Relaxed point defects in Be2InCuTe4 (I-4)

Each is one defect in a periodic cell, named by the atoms that it adds and removes. Nearby atoms may have rearranged, and its site needn't be the most stable one. Unless it was free, the lattice is the bulk crystal's, which may come from another functional.

Sb in place of one Te atom (Be24Cu12In12SbTe47, charge -1), relaxed in r2SCAN+rVV10:
96
Lattice="-8.9123 -8.9123 -5.8534 8.9123 -8.9123 -5.8534 5.9415 -5.9415 11.7068" pbc="T T T"
Te -1.302 -16.43 -10.156
Be -0.01 -14.854 -8.778
Te 1.572 -16.14 -7.403
Te -1.599 -13.561 -7.417
Te 4.352 -13.571 -7.41
In 0.014 -11.886 -5.867
Be -2.983 -8.923 -5.86
Be 8.902 -8.908 -5.852
Be 2.966 -14.858 -5.842
In 5.927 -11.884 -5.845
Te 1.693 -19.437 -4.313
Te 4.254 -16.244 -4.284
Te -4.265 -13.469 -4.304
Te 1.669 -13.474 -4.291
Te 7.613 -13.474 -4.292
Te -1.688 -10.308 -4.305
Te 4.247 -10.3 -4.292
Te -4.267 -7.53 -4.299
Te 1.673 -7.523 -4.307
Be 2.946 -17.83 -2.912
Cu 0.012 -14.879 -2.902
Cu 5.926 -14.846 -2.904
Be -2.98 -11.881 -2.925
Be 2.973 -11.901 -2.921
Be 8.9 -11.887 -2.926
Cu -5.957 -8.906 -2.927
Cu 0.002 -8.921 -2.944
Cu 5.942 -8.916 -2.938
Be -2.975 -5.945 -2.929
Be 2.964 -5.948 -2.931
Te 4.573 -19.128 -1.573
Sb 1.32 -16.606 -1.632
Te 7.316 -16.548 -1.56
Te -1.391 -13.166 -1.573
Te -4.568 -10.592 -1.563
Te 1.377 -10.604 -1.563
Te 7.328 -10.588 -1.554
Te -1.385 -7.237 -1.568
Te 4.542 -7.239 -1.568
Te 1.379 -4.662 -1.553
Te 4.534 -13.175 -1.528
In 2.863 -14.967 -0.116
In 2.963 -20.76 -0.003
Be 0.017 -17.809 -0.016
Be 5.921 -17.828 0.009
In -2.945 -14.86 -0.004
In 8.894 -14.858 -0.005
Be 0.004 -11.905 0.004
Be 5.931 -11.886 -0.013
In -2.983 -8.902 0.006
In 2.967 -8.929 -0.002
In 8.911 -8.913 0.028
Be 5.929 -5.952 -0.015
Be -0.01 -5.947 0.001
In 2.964 -2.965 -0.007
Te 4.651 -16.413 1.542
Te 1.307 -13.283 1.545
Te -1.289 -10.498 1.543
Te 7.228 -19.212 1.563
Te -1.297 -16.451 1.568
Te 10.588 -16.434 1.556
Te 7.222 -13.265 1.553
Te 4.653 -10.502 1.56
Te 1.286 -7.336 1.556
Te 7.211 -7.315 1.55
Te 1.276 -1.389 1.558
Cu 2.976 -17.816 2.898
Cu 8.914 -17.824 2.931
Be 5.933 -14.859 2.911
Be 0.001 -14.847 2.905
Be 11.878 -14.849 2.925
Cu -2.958 -11.896 2.908
Cu 2.971 -11.89 2.912
Cu 8.909 -11.883 2.915
Be -0.007 -8.92 2.926
Be 5.945 -8.915 2.921
Cu 2.98 -5.953 2.922
Te 1.578 -16.148 4.282
Te 7.53 -16.125 4.285
Te -1.587 -13.58 4.292
Te 4.338 -13.582 4.285
Te 10.301 -13.556 4.297
Te 1.586 -10.204 4.295
Te 7.522 -10.206 4.297
Te 4.363 -7.628 4.298
Te 1.577 -4.277 4.28
Be 8.914 -14.85 5.849
In 5.922 -11.887 5.829
Be 2.961 -2.988 5.836
In -0.012 -11.883 5.851
Be 2.968 -8.911 5.854
Te 4.255 -10.299 7.415
Te 10.182 -10.304 7.423
Te 4.26 -4.367 7.397
Cu 5.937 -8.911 8.796
Te 4.542 -7.23 10.157

Sb in place of one Te atom (Be24Cu12In12SbTe47, atomic moments summing to 0.6 μB), relaxed in r2SCAN+rVV10:
96
Lattice="-8.9123 -8.9123 -5.8534 8.9123 -8.9123 -5.8534 5.9415 -5.9415 11.7068" pbc="T T T"
Te -1.299 -16.432 -10.158
Be 0 -14.858 -8.788
Te 1.586 -16.143 -7.416
Te -1.581 -13.578 -7.407
Te 4.353 -13.566 -7.415
Be 2.984 -14.868 -5.86
Be -2.979 -8.923 -5.857
Be 8.907 -8.912 -5.851
Be -2.96 -14.859 -5.841
In -0.002 -11.891 -5.85
In 5.935 -11.888 -5.846
Te 1.694 -19.451 -4.327
Te 4.28 -16.249 -4.314
Te -4.255 -13.478 -4.293
Te 1.714 -13.479 -4.281
Te 7.616 -13.478 -4.297
Te -1.682 -10.309 -4.294
Te 4.252 -10.3 -4.295
Te -4.259 -7.528 -4.299
Te 1.691 -7.529 -4.295
Be 2.952 -17.824 -2.994
Cu 5.938 -14.855 -2.913
Cu -0.005 -14.84 -2.945
Be -2.976 -11.888 -2.927
Be 2.992 -11.885 -2.902
Be 8.905 -11.891 -2.932
Cu -5.938 -8.916 -2.94
Cu 0.011 -8.923 -2.942
Cu 5.944 -8.915 -2.94
Be -2.972 -5.946 -2.927
Be 2.978 -5.931 -2.931
Te 4.536 -19.097 -1.567
Sb 1.366 -16.613 -1.627
Te 7.32 -16.544 -1.555
Te -4.559 -10.603 -1.564
Te 1.383 -10.602 -1.555
Te 7.321 -10.598 -1.564
Te -1.376 -7.236 -1.573
Te 4.565 -7.235 -1.555
Te 1.386 -4.662 -1.551
Te -1.392 -13.175 -1.536
Te 4.562 -13.17 -1.533
In 2.876 -14.896 -0.106
In 2.961 -20.778 -0.004
Be 5.916 -17.814 0.005
In 8.902 -14.858 -0.005
Be 0.013 -11.891 0.023
Be 5.944 -11.886 0.003
In -2.957 -8.918 -0.014
In 2.966 -8.918 0
In 8.935 -8.941 -0.017
Be -0.003 -5.953 0.002
In 2.967 -2.972 0
Te 4.621 -16.411 1.536
Te 7.223 -19.207 1.554
Te -1.305 -16.445 1.582
Te 10.588 -16.437 1.56
Te 1.307 -13.276 1.561
Te 7.227 -13.275 1.562
Te -1.294 -10.501 1.56
Te 4.649 -10.502 1.559
Te 7.247 -7.376 1.578
Te 1.287 -7.338 1.562
Te 1.282 -1.391 1.559
Cu 2.987 -17.831 2.925
Cu 8.911 -17.825 2.925
Be 5.926 -14.864 2.918
Be 11.877 -14.854 2.927
Be -0.001 -14.845 2.922
Cu -2.988 -11.874 2.932
Cu 2.976 -11.888 2.925
Cu 8.912 -11.886 2.916
Be -0.004 -8.921 2.933
Be 5.931 -8.943 2.949
Cu 2.983 -5.958 2.926
Te 1.58 -16.152 4.292
Te 7.522 -16.149 4.296
Te -1.596 -13.565 4.296
Te 4.346 -13.581 4.295
Te 10.295 -13.563 4.294
Te 1.588 -10.206 4.299
Te 7.505 -10.235 4.306
Te 4.355 -7.635 4.304
Te 1.581 -4.278 4.275
Be 8.913 -14.854 5.85
Be 8.868 -8.881 5.824
Be 2.97 -3.001 5.828
In -0.007 -11.885 5.854
In 5.919 -11.904 5.864
Be 2.965 -8.918 5.862
In 5.937 -5.959 5.873
Te 4.258 -10.298 7.424
Te 10.196 -10.273 7.399
Te 4.255 -4.36 7.411
Cu 5.934 -8.912 8.811
Te 4.543 -7.226 10.16
